Relaxed structures: F-43m BN(110) on P-4m2 AlGaAs2(100) [zincblende (110)]

8 cells of BN(110) on 3 of AlGaAs2(100), with [001] along [011]; the film is strained by −3.8% and −4.2% in the plane and +0.8% along its normal. The learned potential PET-MAD placed the film on the substrate, for up to three pairs of terminations. DFT then relaxed up to 6 Å on each side of the interface, with the rest of the substrate held and the rest of the film rigid, and the same atoms of each slab alone.

The interface (18 Al, 36 As, 88 B, 18 Ga and 88 N atoms), relaxed in r2SCAN+rVV10:
248
Lattice="3.9959 5.6719 0 -7.9918 5.6719 0 0 0 50.4" pbc="T T F"
As -2.001 4.082 6.504
As 1.995 4.082 6.504
As -2.001 9.754 6.504
Ga -3.999 5.254 7.196
Ga -0.003 5.254 7.196
Ga -3.999 10.925 7.196
Al -1.998 2.846 8.635
Al 1.998 2.847 8.635
Al -1.998 8.518 8.635
As -0.002 1.431 8.753
As -3.998 7.103 8.753
As -0.002 7.103 8.753
As -1.995 4.216 10.708
As 2.001 4.216 10.708
As -1.995 9.888 10.708
Ga -3.992 5.654 10.751
Ga 0.003 5.654 10.751
Ga -3.992 11.325 10.751
As 0 1.421 12.729
Al -1.998 2.836 12.729
Al 1.998 2.836 12.729
As -3.996 7.093 12.729
As 0 7.093 12.729
Al -1.998 8.508 12.729
Ga 0 0 14.727
As -1.998 4.251 14.727
As 1.998 4.251 14.727
Ga -3.996 5.672 14.727
Ga 0 5.672 14.727
As -1.998 9.923 14.727
As 0 1.421 16.725
Al -1.998 2.836 16.725
Al 1.998 2.836 16.725
As -3.996 7.093 16.725
As 0 7.093 16.725
Al -1.998 8.508 16.725
Ga 0 0 18.723
As -1.998 4.251 18.723
As 1.998 4.251 18.723
Ga -3.996 5.672 18.723
Ga 0 5.672 18.723
As -1.998 9.923 18.723
As 0 1.421 20.721
Al -1.998 2.836 20.721
Al 1.998 2.836 20.721
As -3.996 7.093 20.721
As 0 7.093 20.721
Al -1.998 8.508 20.721
Ga 0 0 22.719
As -1.998 4.251 22.719
As 1.998 4.251 22.719
Ga -3.996 5.672 22.719
Ga 0 5.672 22.719
As -1.998 9.923 22.719
As 0.006 1.482 24.623
As -4.029 7.092 24.689
Al -1.99 8.442 24.651
Al -2.009 2.861 24.785
Al 1.998 2.891 24.773
As 0.017 7.039 24.792
Ga 0.034 0.07 26.561
As -2.038 9.93 26.589
Ga -4.021 5.651 26.655
As 2.082 4.34 26.819
Ga -0.019 5.609 26.844
As -2.042 4.232 26.87
As 0.168 1.734 28.237
Al -2.165 8.135 28.154
Al -1.943 2.564 28.741
As -4.08 6.791 28.779
As -0.058 7.172 28.804
Al -5.832 8.532 28.768
N -1.712 2.551 30.842
N 2.282 3.869 30.834
B -0.352 6.573 30.875
N -3.742 3.914 30.953
N 0.223 5.212 30.963
N -5.793 5.266 30.985
N -1.8 6.676 31.025
N 0.206 1.006 31.058
B -4.35 5.214 31.068
N -3.739 8.162 31.063
B -0.335 2.309 31.183
B -2.363 3.786 31.217
B 1.605 5.11 31.159
B -6.39 6.519 31.21
B -4.329 9.413 31.237
B -2.353 7.946 31.258
B -2.299 1.711 32.245
B -4.25 3.144 32.228
N 0.237 7.403 32.217
B -0.285 0.302 32.294
N 0.237 3.148 32.282
B 1.724 3.124 32.274
B -6.257 4.555 32.262
N -1.764 4.573 32.309
B -0.266 4.575 32.255
N -3.782 5.99 32.277
B -2.275 5.991 32.271
N 2.212 5.971 32.254
N -5.77 7.401 32.276
B -4.272 7.395 32.284
N -1.749 8.818 32.296
N -3.775 10.24 32.318
N 0.215 1.011 33.605
N -1.774 2.428 33.558
B -0.27 2.431 33.601
N 2.224 3.848 33.568
N -3.767 3.852 33.581
B -2.27 3.86 33.6
N -5.776 5.269 33.59
B -4.269 5.276 33.581
N 0.228 5.272 33.583
B 1.718 5.275 33.594
B -6.272 6.686 33.608
N -1.768 6.689 33.597
B -0.266 6.7 33.554
N -3.769 8.102 33.601
B -2.257 8.105 33.61
B -4.261 9.521 33.612
B -0.266 0.314 34.875
B -2.264 1.732 34.875
B -4.261 3.15 34.875
N 0.227 3.142 34.875
B 1.732 3.15 34.875
B -6.259 4.568 34.875
N -1.771 4.56 34.875
B -0.266 4.568 34.875
N -3.769 5.978 34.875
B -2.264 5.986 34.875
N 2.225 5.978 34.875
N -5.767 7.396 34.875
B -4.261 7.404 34.875
N 0.227 7.396 34.875
N -1.771 8.814 34.875
N -3.769 10.232 34.875
N 0.227 1.015 36.163
N -1.771 2.433 36.163
B -0.266 2.441 36.162
N -3.769 3.851 36.163
B -2.264 3.859 36.162
N 2.225 3.851 36.163
N -5.767 5.269 36.163
B -4.261 5.277 36.162
N 0.227 5.269 36.163
B 1.732 5.277 36.162
B -6.259 6.695 36.162
N -1.771 6.687 36.163
B -0.266 6.695 36.162
N -3.769 8.105 36.163
B -2.264 8.113 36.162
B -4.261 9.53 36.162
B -0.266 0.314 37.45
B -2.264 1.732 37.45
B -4.261 3.15 37.45
N 0.227 3.142 37.45
B 1.732 3.15 37.45
B -6.259 4.568 37.45
N -1.771 4.56 37.45
B -0.266 4.568 37.45
N -3.769 5.978 37.45
B -2.264 5.986 37.45
N 2.225 5.978 37.45
N -5.767 7.396 37.45
B -4.261 7.404 37.45
N 0.227 7.396 37.45
N -1.771 8.814 37.45
N -3.769 10.232 37.45
N 0.227 1.015 38.737
N -1.771 2.433 38.737
B -0.266 2.441 38.737
N -3.769 3.851 38.737
B -2.264 3.859 38.737
N 2.225 3.851 38.737
N -5.767 5.269 38.737
B -4.261 5.277 38.737
N 0.227 5.269 38.737
B 1.732 5.277 38.737
B -6.259 6.695 38.737
N -1.771 6.687 38.737
B -0.266 6.695 38.737
N -3.769 8.105 38.737
B -2.264 8.113 38.737
B -4.261 9.53 38.737
B -0.266 0.314 40.024
B -2.264 1.732 40.024
B -4.261 3.15 40.024
N 0.227 3.142 40.025
B 1.732 3.15 40.024
B -6.259 4.568 40.024
N -1.771 4.56 40.025
B -0.266 4.568 40.024
N -3.769 5.978 40.025
B -2.264 5.986 40.024
N 2.225 5.978 40.025
N -5.767 7.396 40.025
B -4.261 7.404 40.024
N 0.227 7.396 40.025
N -1.771 8.814 40.025
N -3.769 10.232 40.025
N 0.226 1.014 41.311
N -1.772 2.433 41.311
B -0.266 2.44 41.291
N -3.77 3.85 41.311
B -2.264 3.858 41.291
N 2.224 3.851 41.311
N -5.768 5.268 41.311
B -4.262 5.276 41.291
N 0.226 5.268 41.311
B 1.732 5.276 41.291
B -6.26 6.694 41.291
N -1.772 6.686 41.311
B -0.266 6.694 41.291
N -3.77 8.104 41.311
B -2.264 8.112 41.291
B -4.262 9.53 41.291
B -0.268 0.313 42.635
B -2.266 1.731 42.635
B -4.264 3.149 42.635
B 1.73 3.149 42.635
N 0.232 3.152 42.61
B -6.262 4.567 42.635
N -1.766 4.57 42.61
B -0.268 4.567 42.635
N -3.764 5.988 42.61
B -2.266 5.985 42.635
N 2.23 5.988 42.61
N -5.762 7.406 42.61
B -4.264 7.403 42.635
N 0.232 7.406 42.61
N -1.766 8.824 42.61
N -3.764 10.242 42.61
B -0.375 2.292 43.682
B -2.373 3.709 43.682
B -4.371 5.127 43.682
B 1.623 5.127 43.682
B -6.369 6.545 43.682
B -0.375 6.545 43.682
B -2.373 7.963 43.682
B -4.371 9.381 43.682
N 0.238 1.036 43.926
N -1.76 2.454 43.926
N -3.758 3.872 43.926
N 2.236 3.872 43.926
N -5.756 5.29 43.926
N 0.238 5.29 43.926
N -1.76 6.708 43.926
N -3.758 8.126 43.926

The strained slab of F-43m BN(110) alone (88 B and 88 N atoms), relaxed in r2SCAN+rVV10:
176
Lattice="3.9959 5.6719 0 -7.9918 5.6719 0 0 0 26.88" pbc="T T F"
N 0.224 1.006 6.962
N -1.775 2.421 6.96
N -3.771 3.838 6.958
N 2.22 3.838 6.961
N -5.767 5.255 6.961
N 0.224 5.258 6.96
N -1.773 6.676 6.958
N -3.772 8.095 6.962
B -0.385 2.266 7.195
B -2.382 3.682 7.194
B -4.377 5.1 7.193
B 1.614 5.1 7.196
B -6.377 6.516 7.194
B -0.383 6.519 7.193
B -2.381 7.937 7.193
B -4.382 9.355 7.196
B -0.288 0.274 8.243
B -2.282 1.694 8.244
B -4.278 3.111 8.243
B 1.709 3.111 8.245
B -6.277 4.524 8.242
B -0.288 4.53 8.243
B -2.285 5.947 8.24
B -4.285 7.367 8.243
N 0.213 3.118 8.277
N -1.784 4.535 8.274
N -3.781 5.955 8.274
N 2.213 5.953 8.276
N -5.781 7.37 8.275
N 0.219 7.371 8.272
N -1.777 8.784 8.276
N -3.777 10.207 8.274
N 0.208 0.981 9.576
N -1.787 2.401 9.578
B -0.285 2.404 9.595
N -3.785 3.819 9.578
B -2.282 3.824 9.593
N 2.211 3.819 9.578
N -5.786 5.235 9.576
B -4.282 5.242 9.592
N 0.21 5.236 9.577
B 1.712 5.241 9.594
B -6.281 6.659 9.594
N -1.79 6.652 9.576
B -0.286 6.66 9.591
N -3.785 8.069 9.578
B -2.282 8.076 9.594
B -4.277 9.493 9.592
B -0.28 0.285 10.868
B -2.278 1.703 10.868
B -4.276 3.121 10.868
N 0.212 3.114 10.868
B 1.718 3.121 10.868
B -6.274 4.539 10.868
N -1.786 4.532 10.868
B -0.28 4.539 10.868
N -3.784 5.95 10.868
N 2.21 5.95 10.868
B -2.278 5.957 10.868
N -5.782 7.368 10.868
B -4.276 7.375 10.868
N 0.212 7.368 10.868
N -1.786 8.786 10.868
N -3.784 10.204 10.868
N 0.212 0.987 12.155
N -1.786 2.405 12.155
B -0.28 2.412 12.155
N -3.784 3.823 12.155
B -2.278 3.83 12.155
N 2.21 3.823 12.155
N -5.782 5.241 12.155
B -4.276 5.248 12.155
N 0.212 5.241 12.155
B 1.718 5.248 12.155
B -6.274 6.666 12.155
N -1.786 6.659 12.155
B -0.28 6.666 12.155
N -3.784 8.077 12.155
B -2.278 8.084 12.155
B -4.276 9.502 12.155
B -0.28 0.285 13.442
B -2.278 1.703 13.442
B -4.276 3.121 13.442
N 0.212 3.114 13.443
B 1.718 3.121 13.442
B -6.274 4.539 13.442
N -1.786 4.532 13.443
B -0.28 4.539 13.442
N -3.784 5.95 13.443
N 2.21 5.95 13.443
B -2.278 5.957 13.442
N -5.782 7.368 13.443
B -4.276 7.375 13.442
N 0.212 7.368 13.443
N -1.786 8.786 13.443
N -3.784 10.204 13.443
N 0.212 0.987 14.73
N -1.786 2.405 14.73
B -0.28 2.412 14.73
N -3.784 3.823 14.73
B -2.278 3.83 14.73
N 2.21 3.823 14.73
N -5.782 5.241 14.73
B -4.276 5.248 14.73
N 0.212 5.241 14.73
B 1.718 5.248 14.73
B -6.274 6.666 14.73
N -1.786 6.659 14.73
B -0.28 6.666 14.73
N -3.784 8.077 14.73
B -2.278 8.084 14.73
B -4.276 9.502 14.73
B -0.28 0.285 16.017
B -2.278 1.703 16.017
B -4.276 3.121 16.017
N 0.212 3.114 16.017
B 1.718 3.121 16.017
B -6.274 4.539 16.017
N -1.786 4.532 16.017
B -0.28 4.539 16.017
N -3.784 5.95 16.017
N 2.21 5.95 16.017
B -2.278 5.957 16.017
N -5.782 7.368 16.017
B -4.276 7.375 16.017
N 0.212 7.368 16.017
N -1.786 8.786 16.017
N -3.784 10.204 16.017
N 0.211 0.986 17.304
N -1.787 2.404 17.304
B -0.281 2.412 17.284
N -3.785 3.822 17.304
B -2.279 3.83 17.284
N 2.209 3.822 17.304
N -5.783 5.24 17.304
B -4.277 5.248 17.284
N 0.211 5.24 17.304
B 1.717 5.248 17.284
B -6.275 6.666 17.284
N -1.787 6.658 17.304
B -0.281 6.666 17.284
N -3.785 8.076 17.304
B -2.279 8.084 17.284
B -4.277 9.502 17.284
B -0.283 0.285 18.628
B -2.281 1.703 18.628
B -4.279 3.121 18.628
N 0.217 3.124 18.603
B 1.715 3.121 18.628
B -6.277 4.539 18.628
N -1.781 4.542 18.603
B -0.283 4.539 18.628
N -3.779 5.96 18.603
B -2.281 5.957 18.628
N 2.215 5.96 18.603
N -5.777 7.378 18.603
B -4.279 7.375 18.628
N 0.217 7.378 18.603
N -1.781 8.796 18.603
N -3.779 10.214 18.603
B -0.39 2.263 19.675
B -2.388 3.681 19.675
B -4.386 5.099 19.675
B 1.608 5.099 19.675
B -6.384 6.517 19.675
B -0.39 6.517 19.675
B -2.388 7.935 19.675
B -4.386 9.353 19.675
N 0.223 1.008 19.919
N -1.775 2.426 19.919
N -3.773 3.844 19.919
N 2.221 3.844 19.919
N -5.771 5.262 19.919
N 0.223 5.262 19.919
N -1.775 6.679 19.919
N -3.773 8.098 19.919

The interface (18 Al, 36 As, 88 B, 18 Ga and 88 N atoms), relaxed in r2SCAN+rVV10:
248
Lattice="3.9959 5.6719 0 -7.9918 5.6719 0 0 0 51.84" pbc="T T F"
As -0.009 1.241 6.696
As -4.005 6.913 6.696
As -0.009 6.913 6.696
Al -2.007 2.427 7.353
Al -6.002 8.099 7.353
Al -2.006 8.099 7.353
Ga 0 0.022 8.843
Ga -3.996 5.694 8.843
Ga 0 5.694 8.843
As -5.995 4.26 8.935
As -1.999 4.26 8.935
As 1.997 4.26 8.935
As -0.003 1.405 10.91
Al -2 2.828 10.935
As -3.999 7.076 10.91
As -0.003 7.076 10.91
Al -5.996 8.499 10.935
Al -2 8.499 10.935
Ga 0 0 12.921
As -1.998 4.251 12.921
As 1.998 4.251 12.921
Ga -3.996 5.672 12.921
Ga 0 5.672 12.921
As -1.998 9.923 12.921
As 0 1.421 14.918
Al -1.998 2.836 14.918
Al 1.998 2.836 14.918
As -3.996 7.093 14.918
As 0 7.093 14.918
Al -1.998 8.508 14.918
Ga 0 0 16.916
As -1.998 4.251 16.916
As 1.998 4.251 16.916
Ga -3.996 5.672 16.916
Ga 0 5.672 16.916
As -1.998 9.923 16.916
As 0 1.421 18.914
Al -1.998 2.836 18.914
Al 1.998 2.836 18.914
As -3.996 7.093 18.914
As 0 7.093 18.914
Al -1.998 8.508 18.914
Ga 0 0 20.912
As -1.998 4.251 20.912
As 1.998 4.251 20.912
Ga -3.996 5.672 20.912
Ga 0 5.672 20.912
As -1.998 9.923 20.912
As 0 1.421 22.91
Al -1.998 2.836 22.91
Al 1.998 2.836 22.91
As -3.996 7.093 22.91
As 0 7.093 22.91
Al -1.998 8.508 22.91
As -1.999 4.23 24.931
As 2.004 4.229 24.932
Ga -7.99 5.67 24.893
Ga -3.995 5.665 24.892
Ga 0.004 5.658 24.888
As -1.999 9.908 24.913
As 0.01 1.461 26.884
As -3.99 7.104 26.897
As 0.001 7.115 26.879
Al -1.997 2.863 26.995
Al 2.014 2.867 27.002
Al -1.996 8.532 26.956
Ga -3.979 10.958 28.432
Ga -3.989 5.26 28.461
Ga -0.006 5.285 28.451
As -1.988 4.08 29.14
As 2.01 4.135 29.112
As -2.003 9.744 29.081
N -1.578 1.257 32.206
N -3.583 2.671 32.214
N -5.576 4.093 32.237
N 0.415 4.092 32.217
N -7.571 5.514 32.207
N -1.576 5.516 32.22
N -3.575 6.927 32.205
N -5.578 8.337 32.221
B -0.188 1.104 32.444
B -2.187 2.521 32.43
B 1.81 3.934 32.429
B -2.185 6.775 32.446
B -4.187 8.189 32.438
B -4.187 3.932 32.452
B -6.183 5.355 32.453
B -0.188 5.354 32.451
N 0.408 1.951 33.528
N -1.591 3.369 33.523
B -0.095 3.363 33.495
N -3.585 4.786 33.527
B -2.09 4.782 33.497
N 2.407 4.787 33.519
N -5.582 6.205 33.529
B -4.086 6.199 33.497
N 0.412 6.206 33.527
B 1.907 6.201 33.493
B -6.087 7.617 33.5
N -1.591 7.623 33.529
B -0.094 7.618 33.497
N -3.591 9.038 33.524
B -2.094 9.034 33.502
B -4.09 10.451 33.492
N -1.591 1.233 34.829
B -0.089 1.236 34.843
N -3.592 2.652 34.83
B -2.089 2.655 34.84
N -5.591 4.068 34.834
B -4.088 4.073 34.845
N 0.404 4.068 34.83
B 1.907 4.074 34.84
N -7.588 5.484 34.828
B -6.085 5.491 34.844
N -1.591 5.486 34.831
B -0.088 5.491 34.844
N -3.589 6.907 34.83
B -2.086 6.909 34.843
N -5.59 8.324 34.832
B -4.088 8.329 34.843
N 0.406 1.943 36.119
N -1.592 3.361 36.119
B -0.086 3.368 36.119
N -3.59 4.779 36.119
B -2.084 4.786 36.119
N 2.404 4.779 36.119
N -5.588 6.197 36.119
B -4.082 6.204 36.119
N 0.406 6.197 36.119
B 1.912 6.204 36.119
B -6.08 7.622 36.119
N -1.592 7.615 36.119
B -0.086 7.622 36.119
N -3.59 9.033 36.119
B -2.084 9.04 36.119
B -4.082 10.458 36.119
N -1.592 1.234 37.406
B -0.086 1.241 37.406
N -3.59 2.652 37.406
B -2.084 2.659 37.406
N -5.588 4.07 37.406
B -4.082 4.077 37.406
N 0.406 4.07 37.406
B 1.912 4.077 37.406
N -7.586 5.488 37.406
B -6.08 5.495 37.406
N -1.592 5.488 37.406
B -0.086 5.495 37.406
N -3.59 6.906 37.406
B -2.084 6.913 37.406
N -5.588 8.324 37.406
B -4.082 8.331 37.406
N 0.406 1.943 38.694
N -1.592 3.361 38.694
B -0.086 3.368 38.693
N -3.59 4.779 38.694
B -2.084 4.786 38.693
N 2.404 4.779 38.694
N -5.588 6.197 38.694
B -4.082 6.204 38.693
N 0.406 6.197 38.694
B 1.912 6.204 38.693
B -6.08 7.622 38.693
N -1.592 7.615 38.694
B -0.086 7.622 38.693
N -3.59 9.033 38.694
B -2.084 9.04 38.693
B -4.082 10.458 38.693
N -1.592 1.234 39.981
B -0.086 1.241 39.981
N -3.59 2.652 39.981
B -2.084 2.659 39.981
N -5.588 4.07 39.981
B -4.082 4.077 39.981
N 0.406 4.07 39.981
B 1.912 4.077 39.981
N -7.586 5.488 39.981
B -6.08 5.495 39.981
N -1.592 5.488 39.981
B -0.086 5.495 39.981
N -3.59 6.906 39.981
B -2.084 6.913 39.981
N -5.588 8.324 39.981
B -4.082 8.331 39.981
N 0.406 1.943 41.268
N -1.592 3.361 41.268
B -0.086 3.368 41.268
N -3.59 4.779 41.268
B -2.084 4.786 41.268
N 2.404 4.779 41.268
N -5.588 6.197 41.268
B -4.082 6.204 41.268
N 0.406 6.197 41.268
B 1.912 6.204 41.268
B -6.08 7.622 41.268
N -1.592 7.615 41.268
B -0.086 7.622 41.268
N -3.59 9.033 41.268
B -2.084 9.04 41.268
B -4.082 10.458 41.268
B -0.087 1.241 42.535
B -2.085 2.659 42.535
B -4.083 4.077 42.535
B 1.911 4.077 42.535
B -6.081 5.495 42.535
B -0.087 5.495 42.535
B -2.085 6.913 42.535
B -4.083 8.331 42.535
N -1.593 1.233 42.555
N -3.591 2.651 42.555
N -5.588 4.069 42.555
N 0.405 4.069 42.555
N -7.586 5.487 42.555
N -1.592 5.487 42.555
N -3.59 6.905 42.555
N -5.588 8.323 42.555
N 0.411 1.953 43.854
N -1.587 3.371 43.854
B -0.089 3.368 43.879
N -3.584 4.789 43.854
B -2.087 4.786 43.879
N 2.409 4.789 43.854
N -5.582 6.207 43.854
B -4.085 6.204 43.879
N 0.411 6.207 43.854
B 1.909 6.204 43.879
B -6.083 7.622 43.879
N -1.586 7.625 43.854
B -0.089 7.622 43.879
N -3.584 9.043 43.854
B -2.087 9.04 43.879
B -4.085 10.458 43.879
B -0.196 1.092 44.926
B -2.194 2.51 44.926
B -4.192 3.928 44.926
B 1.802 3.928 44.926
B -6.19 5.346 44.926
B -0.196 5.346 44.926
B -2.194 6.764 44.926
B -4.192 8.182 44.926
N -1.581 1.255 45.17
N -3.579 2.673 45.17
N -5.577 4.091 45.17
N 0.417 4.091 45.17
N -7.575 5.509 45.17
N -1.581 5.509 45.17
N -3.579 6.927 45.17
N -5.577 8.345 45.17
